Relaxed structures from a DFT study of these cases:
- bulk tetragonal (P4mm) PbTiO3; stress-free
- bulk bcc Cr; stress-free
- a shorted capacitor of tetragonal (P4mm) PbTiO3 (001) between Cr(001) electrodes; 17 cation planes thick, ending in TiO2, bcc Cr strained to fit the film, abrupt single-domain model

They can include metastable forms, forms that only their symmetry keeps from distorting, and reference structures, such as a clean host or a free molecule. Many lattices were held, and may come from another functional. Learned potentials proposed many of the starting structures, and made any amorphous part.

A periodic stack of film and electrode (14 Cr, 26 O, 8 Pb and 9 Ti atoms), relaxed in r2SCAN+rVV10 with its third lattice vector free:
57
Lattice="3.8785 0 0 0 3.8785 0 0 0 45.2737" pbc="T T T"
O 1.939 0 1.611
O 0 1.939 1.611
Ti 1.939 1.939 1.913
O 1.939 1.939 3.703
Pb 0 0 4.109
O 1.939 0 5.746
O 0 1.939 5.746
Ti 1.939 1.939 6.048
O 1.939 1.939 7.835
Pb 0 0 8.236
O 1.939 0 9.872
O 0 1.939 9.872
Ti 1.939 1.939 10.173
O 1.939 1.939 11.961
Pb 0 0 12.362
O 1.939 0 13.999
O 0 1.939 13.999
Ti 1.939 1.939 14.299
O 1.939 1.939 16.087
Pb 0 0 16.481
O 1.939 0 18.117
O 0 1.939 18.117
Ti 1.939 1.939 18.414
O 1.939 1.939 20.205
Pb 0 0 20.592
O 1.939 0 22.231
O 0 1.939 22.231
Ti 1.939 1.939 22.518
O 1.939 1.939 24.318
Pb 0 0 24.674
O 1.939 0 26.329
O 0 1.939 26.329
Ti 1.939 1.939 26.581
O 1.939 1.939 28.399
Pb 0 0 28.711
O 1.939 0 30.414
O 0 1.939 30.414
Ti 1.939 1.939 30.58
Cr 1.939 0 32.351
Cr 0 1.939 32.351
Cr 0 0 33.685
Cr 1.939 1.939 33.689
Cr 1.939 0 35.163
Cr 0 1.939 35.163
Cr 0 0 36.572
Cr 1.939 1.939 36.584
Cr 1.939 0 38.012
Cr 0 1.939 38.012
Cr 0 0 39.452
Cr 1.939 1.939 39.482
Cr 1.939 0 40.845
Cr 0 1.939 40.845
O 1.939 0 42.716
O 0 1.939 42.716
Ti 1.939 1.939 43.036
O 1.939 1.939 44.851
Pb 0 0 45.255
